Relaxed structures from a DFT study of Al (Fm-3m); in biaxial tension in (111)

They can include metastable forms, forms that only their symmetry keeps from distorting, and reference structures, such as a clean host or a free molecule. Many lattices were held, and may come from another functional.

The crystal (Al), relaxed in r2SCAN with its biaxial tensile strain held at 0.8% and its other strains free:
{"group": "R-3m", "cell": {"a": 2.843, "c": 6.865}, "sites": [["Al", "3a", 0, 0, 0]]}

The crystal (Al), relaxed in r2SCAN with its biaxial tensile strain held at 2% and its other strains free:
{"group": "R-3m", "cell": {"a": 2.876, "c": 6.802}, "sites": [["Al", "3a", 0, 0, 0]]}

The crystal (Al), relaxed in r2SCAN with its biaxial tensile strain held at 4% and its other strains free:
{"group": "R-3m", "cell": {"a": 2.933, "c": 6.698}, "sites": [["Al", "3a", 0, 0, 0]]}

The crystal (Al), relaxed in r2SCAN with its biaxial tensile strain held at 6% and its other strains free:
{"group": "R-3m", "cell": {"a": 2.989, "c": 6.602}, "sites": [["Al", "3a", 0, 0, 0]]}

The crystal (Al), relaxed in r2SCAN with its biaxial tensile strain held at 8% and its other strains free:
{"group": "R-3m", "cell": {"a": 3.046, "c": 6.503}, "sites": [["Al", "3a", 0, 0, 0]]}

The crystal (Al), relaxed in r2SCAN with its biaxial tensile strain held at 10% and its other strains free:
{"group": "R-3m", "cell": {"a": 3.102, "c": 6.406}, "sites": [["Al", "3a", 0, 0, 0]]}

The crystal (Al), relaxed in r2SCAN with its biaxial tensile strain held at 14% and its other strains free:
{"group": "R-3m", "cell": {"a": 3.215, "c": 6.192}, "sites": [["Al", "3a", 0, 0, 0]]}

The crystal (Al), relaxed in r2SCAN with its biaxial tensile strain held at 13% and its other strains free:
{"group": "R-3m", "cell": {"a": 3.187, "c": 6.251}, "sites": [["Al", "3a", 0, 0, 0]]}

The crystal (Al), relaxed in r2SCAN with its biaxial tensile strain held at 12% and its other strains free:
{"group": "R-3m", "cell": {"a": 3.158, "c": 6.306}, "sites": [["Al", "3a", 0, 0, 0]]}

The crystal (Al), relaxed in PBEsol with its biaxial tensile strain held at 0.8% and its other strains free:
{"group": "R-3m", "cell": {"a": 2.862, "c": 6.907}, "sites": [["Al", "3a", 0, 0, 0]]}

The crystal (Al), relaxed in PBEsol with its biaxial tensile strain held at 2% and its other strains free:
{"group": "R-3m", "cell": {"a": 2.896, "c": 6.835}, "sites": [["Al", "3a", 0, 0, 0]]}

The crystal (Al), relaxed in PBEsol with its biaxial tensile strain held at 4% and its other strains free:
{"group": "R-3m", "cell": {"a": 2.953, "c": 6.719}, "sites": [["Al", "3a", 0, 0, 0]]}

The crystal (Al), relaxed in PBEsol with its biaxial tensile strain held at 6% and its other strains free:
{"group": "R-3m", "cell": {"a": 3.01, "c": 6.61}, "sites": [["Al", "3a", 0, 0, 0]]}

The crystal (Al), relaxed in PBEsol with its biaxial tensile strain held at 8% and its other strains free:
{"group": "R-3m", "cell": {"a": 3.067, "c": 6.5}, "sites": [["Al", "3a", 0, 0, 0]]}

The crystal (Al), relaxed in PBEsol with its biaxial tensile strain held at 10% and its other strains free:
{"group": "R-3m", "cell": {"a": 3.124, "c": 6.396}, "sites": [["Al", "3a", 0, 0, 0]]}

The crystal (Al), relaxed in PBEsol with its biaxial tensile strain held at 14% and its other strains free:
{"group": "R-3m", "cell": {"a": 3.237, "c": 6.168}, "sites": [["Al", "3a", 0, 0, 0]]}

The crystal (Al), relaxed in PBEsol with its biaxial tensile strain held at 12% and its other strains free:
{"group": "R-3m", "cell": {"a": 3.18, "c": 6.287}, "sites": [["Al", "3a", 0, 0, 0]]}

The crystal (Al), relaxed in RPBE with its biaxial tensile strain held at 0.8% and its other strains free:
{"group": "R-3m", "cell": {"a": 2.895, "c": 6.985}, "sites": [["Al", "3a", 0, 0, 0]]}

The crystal (Al), relaxed in RPBE with its biaxial tensile strain held at 2% and its other strains free:
{"group": "R-3m", "cell": {"a": 2.93, "c": 6.909}, "sites": [["Al", "3a", 0, 0, 0]]}

The crystal (Al), relaxed in RPBE with its biaxial tensile strain held at 4% and its other strains free:
{"group": "R-3m", "cell": {"a": 2.987, "c": 6.789}, "sites": [["Al", "3a", 0, 0, 0]]}

The crystal (Al), relaxed in RPBE with its biaxial tensile strain held at 6% and its other strains free:
{"group": "R-3m", "cell": {"a": 3.045, "c": 6.675}, "sites": [["Al", "3a", 0, 0, 0]]}

The crystal (Al), relaxed in RPBE with its biaxial tensile strain held at 8% and its other strains free:
{"group": "R-3m", "cell": {"a": 3.102, "c": 6.561}, "sites": [["Al", "3a", 0, 0, 0]]}

The crystal (Al), relaxed in RPBE with its biaxial tensile strain held at 10% and its other strains free:
{"group": "R-3m", "cell": {"a": 3.16, "c": 6.454}, "sites": [["Al", "3a", 0, 0, 0]]}

The crystal (Al), relaxed in RPBE with its biaxial tensile strain held at 14% and its other strains free:
{"group": "R-3m", "cell": {"a": 3.274, "c": 6.221}, "sites": [["Al", "3a", 0, 0, 0]]}

The crystal (Al), relaxed in RPBE with its biaxial tensile strain held at 13% and its other strains free:
{"group": "R-3m", "cell": {"a": 3.246, "c": 6.283}, "sites": [["Al", "3a", 0, 0, 0]]}

The crystal (Al), relaxed in RPBE with its biaxial tensile strain held at 12% and its other strains free:
{"group": "R-3m", "cell": {"a": 3.217, "c": 6.341}, "sites": [["Al", "3a", 0, 0, 0]]}
